Relaxed structures: P42/mnm MoO2(100) on C2/m MgV2O6(001)

5 cells of MoO2(100) on 4 of MgV2O6(001), with [010] along [110]; the film is strained by +0.5% and −4.0% in the plane and +1.4% along its normal. The learned potential PET-MAD placed the film on the substrate, for up to three pairs of terminations. DFT then relaxed up to 6 Å on each side of the interface, with the rest of the substrate held and the rest of the film rigid, and the same atoms of each slab alone.

The interface (12 Mg, 25 Mo, 122 O and 24 V atoms), relaxed in r2SCAN+rVV10:
183
Lattice="-1.7344 4.6212 0 -12.1408 -4.6212 0 0 0 46.08" pbc="T T F"
O -10.405 -3.571 6.7
O -8.671 1.05 6.7
O -1.734 1.05 6.7
O -5.202 1.05 6.7
V -12.138 -3.336 7.347
V -10.403 1.285 7.347
V -6.934 1.285 7.347
V -3.466 1.285 7.347
O -12.136 -1.784 7.825
O -8.668 -1.784 7.825
O -5.199 -1.784 7.825
O -3.464 2.837 7.825
O -12.138 -4.252 8.747
O -10.403 0.369 8.747
O -6.934 0.369 8.747
O -3.466 0.369 8.747
Mg -12.144 -0.683 9.51
Mg -8.675 -0.683 9.51
Mg -5.207 -0.683 9.51
Mg -3.472 3.938 9.51
O -10.405 -1.818 10.214
O -6.936 -1.818 10.214
O -5.202 2.803 10.214
O -1.733 2.803 10.214
O -12.14 0.354 11.251
O -8.671 0.354 11.251
O -5.202 0.354 11.251
O -1.733 0.354 11.251
V -10.405 -2.647 11.658
V -8.67 1.974 11.658
V -5.202 1.974 11.658
V -1.733 1.974 11.658
O -12.141 -2.397 12.203
O -8.672 -2.397 12.203
O -6.938 2.224 12.203
O -3.469 2.224 12.203
O -10.406 -0.958 12.951
O -6.938 -0.958 12.951
O -3.469 -0.957 12.951
O -1.734 3.664 12.951
V -12.141 -0.694 13.485
V -8.672 -0.694 13.485
V -5.203 -0.694 13.485
V -3.469 3.927 13.485
O -10.406 -3.685 13.881
O -8.672 0.936 13.881
O -5.203 0.936 13.881
O -1.734 0.936 13.881
O -12.141 -1.525 14.942
O -8.672 -1.525 14.942
O -5.203 -1.525 14.942
O -3.469 3.097 14.942
Mg -10.406 -2.658 15.616
Mg -8.672 1.963 15.616
Mg -5.203 1.963 15.616
Mg -1.734 1.963 15.616
O -12.141 -3.792 16.29
O -10.406 0.829 16.29
O -6.938 0.829 16.29
O -3.469 0.829 16.29
O -10.406 -1.632 17.351
O -6.938 -1.632 17.351
O -5.203 2.989 17.351
O -1.734 2.989 17.351
V -10.406 -0.001 17.747
V -6.938 -0.001 17.747
V -3.469 -0.001 17.747
V -1.734 4.62 17.747
O -12.141 0.262 18.281
O -8.672 0.262 18.281
O -5.203 0.262 18.281
O -1.734 0.262 18.281
O -12.141 -2.92 19.029
O -8.672 -2.92 19.029
O -6.938 1.701 19.029
O -3.469 1.701 19.029
V -10.406 -2.673 19.575
V -1.734 1.95 19.578
V -8.671 1.962 19.564
V -5.204 1.967 19.566
O -10.399 -1.049 19.966
O -6.934 -1.039 19.968
O -3.474 -1.036 19.974
O -1.737 3.569 19.991
O -10.408 -3.501 21.021
O -8.663 1.126 21.008
O -5.204 1.137 21.013
O -1.74 1.119 21.023
Mg -10.364 -0.026 21.694
Mg -6.931 0.003 21.705
Mg -3.503 0 21.721
Mg -1.741 4.579 21.731
O -12.061 -1.107 22.428
O -8.619 -1.114 22.432
O -5.232 -1.071 22.449
O -3.555 3.544 22.466
O -12.156 -3.556 23.412
O -10.323 1.038 23.389
O -6.918 1.098 23.401
O -3.532 1.104 23.434
V -12.117 -1.987 23.844
V -8.629 -2.019 23.838
V -5.215 -1.965 23.864
V -3.504 2.662 23.888
O -1.73 2.952 24.312
O -10.343 -1.828 24.459
O -5.264 2.976 24.534
O -6.929 -1.744 24.564
O -3.125 2.4 26.423
O -10.415 -0.259 26.515
O -7.917 0.492 26.515
O -12.63 -1.568 26.563
O -5.433 1.167 26.593
Mo -4.377 2.158 27.848
Mo -1.968 3.079 27.81
Mo -11.648 -0.615 27.91
Mo -9.251 0.365 27.877
Mo -6.822 1.208 27.899
O -13.345 0.112 28.578
O -10.921 1.091 28.621
O -8.5 2.015 28.597
O -6.047 2.9 28.578
O -3.63 3.853 28.559
O -1.514 1.894 29.139
O -11.198 -1.839 29.195
O -8.8 -0.86 29.189
O -6.359 0.018 29.199
O -3.93 0.962 29.163
Mo -12.062 -3.396 30.265
Mo -9.532 -2.437 30.283
Mo -7.197 -1.55 30.285
Mo -4.706 -0.602 30.271
Mo -2.278 0.312 30.26
O -12.132 0.629 31.253
O -9.687 1.528 31.288
O -7.266 2.47 31.26
O -4.829 3.387 31.262
O -2.41 4.302 31.271
O -12.476 -2.158 31.651
O -10.037 -1.233 31.67
O -7.616 -0.315 31.672
O -5.181 0.613 31.654
O -2.755 1.536 31.658
Mo -11.657 -0.632 32.72
Mo -9.229 0.292 32.72
Mo -6.801 1.216 32.72
Mo -4.372 2.141 32.72
Mo -1.944 3.065 32.72
O -13.26 -0.072 33.83
O -10.831 0.853 33.83
O -8.403 1.777 33.83
O -5.975 2.701 33.83
O -3.547 3.625 33.83
O -11.183 -1.917 34.148
O -8.755 -0.992 34.148
O -6.327 -0.068 34.148
O -3.898 0.856 34.148
O -1.47 1.78 34.148
Mo -12.002 -3.421 35.171
Mo -9.574 -2.496 35.171
Mo -7.146 -1.572 35.171
Mo -4.718 -0.648 35.171
Mo -2.29 0.276 35.171
O -12.142 0.655 36.356
O -9.713 1.58 36.356
O -7.285 2.504 36.356
O -4.857 3.428 36.356
O -2.429 4.352 36.356
O -12.454 -2.197 36.744
O -10.025 -1.273 36.744
O -7.597 -0.348 36.744
O -5.169 0.576 36.744
O -2.741 1.5 36.744
Mo -11.662 -0.618 37.611
Mo -9.234 0.306 37.611
Mo -6.806 1.23 37.611
Mo -4.378 2.154 37.611
Mo -1.95 3.079 37.611
O -12.943 -0.913 38.991
O -10.515 0.011 38.991
O -8.087 0.936 38.991
O -5.659 1.86 38.991
O -3.231 2.784 38.991

The strained slab of P42/mnm MoO2(100) alone (25 Mo and 50 O atoms), relaxed in r2SCAN+rVV10:
75
Lattice="-1.7344 4.6212 0 -12.1408 -4.6212 0 0 0 25.6" pbc="T T F"
O -12.845 -1.413 6.579
O -10.418 -0.484 6.58
O -7.991 0.439 6.579
O -5.56 1.363 6.58
O -3.135 2.288 6.58
Mo -6.884 1.182 7.948
Mo -2.026 3.028 7.949
Mo -11.738 -0.67 7.95
Mo -9.311 0.256 7.952
Mo -4.454 2.104 7.953
O -13.409 0.073 8.685
O -10.982 0.997 8.686
O -8.554 1.923 8.686
O -6.125 2.847 8.686
O -3.696 3.771 8.685
O -11.278 -1.899 9.24
O -8.85 -0.975 9.242
O -6.425 -0.045 9.241
O -3.996 0.872 9.243
O -1.568 1.799 9.239
Mo -12.084 -3.444 10.356
Mo -9.657 -2.52 10.358
Mo -7.221 -1.592 10.357
Mo -4.806 -0.673 10.358
Mo -2.366 0.256 10.357
O -12.193 0.553 11.36
O -9.764 1.48 11.358
O -7.335 2.398 11.361
O -4.91 3.328 11.357
O -2.48 4.25 11.36
O -12.543 -2.213 11.735
O -10.115 -1.292 11.736
O -7.686 -0.366 11.736
O -5.259 0.557 11.736
O -2.829 1.482 11.736
Mo -11.73 -0.691 12.806
Mo -9.302 0.233 12.806
Mo -6.873 1.158 12.806
Mo -4.445 2.082 12.806
Mo -2.017 3.006 12.806
O -13.332 -0.131 13.915
O -10.904 0.794 13.915
O -8.476 1.718 13.915
O -6.048 2.642 13.915
O -3.62 3.566 13.915
O -11.256 -1.975 14.234
O -8.827 -1.051 14.234
O -6.399 -0.127 14.234
O -3.971 0.797 14.234
O -1.543 1.722 14.234
Mo -12.075 -3.479 15.257
Mo -9.647 -2.555 15.257
Mo -7.219 -1.631 15.257
Mo -4.79 -0.707 15.257
Mo -2.362 0.217 15.257
O -12.214 0.597 16.442
O -9.786 1.521 16.442
O -7.358 2.445 16.442
O -4.93 3.369 16.442
O -2.502 4.293 16.442
O -12.526 -2.256 16.829
O -10.098 -1.332 16.829
O -7.67 -0.407 16.829
O -5.242 0.517 16.829
O -2.814 1.441 16.829
Mo -11.735 -0.677 17.696
Mo -9.307 0.247 17.696
Mo -6.879 1.171 17.696
Mo -4.451 2.095 17.696
Mo -2.022 3.02 17.696
O -13.016 -0.972 19.077
O -10.588 -0.047 19.077
O -8.16 0.877 19.077
O -5.731 1.801 19.077
O -3.303 2.725 19.077
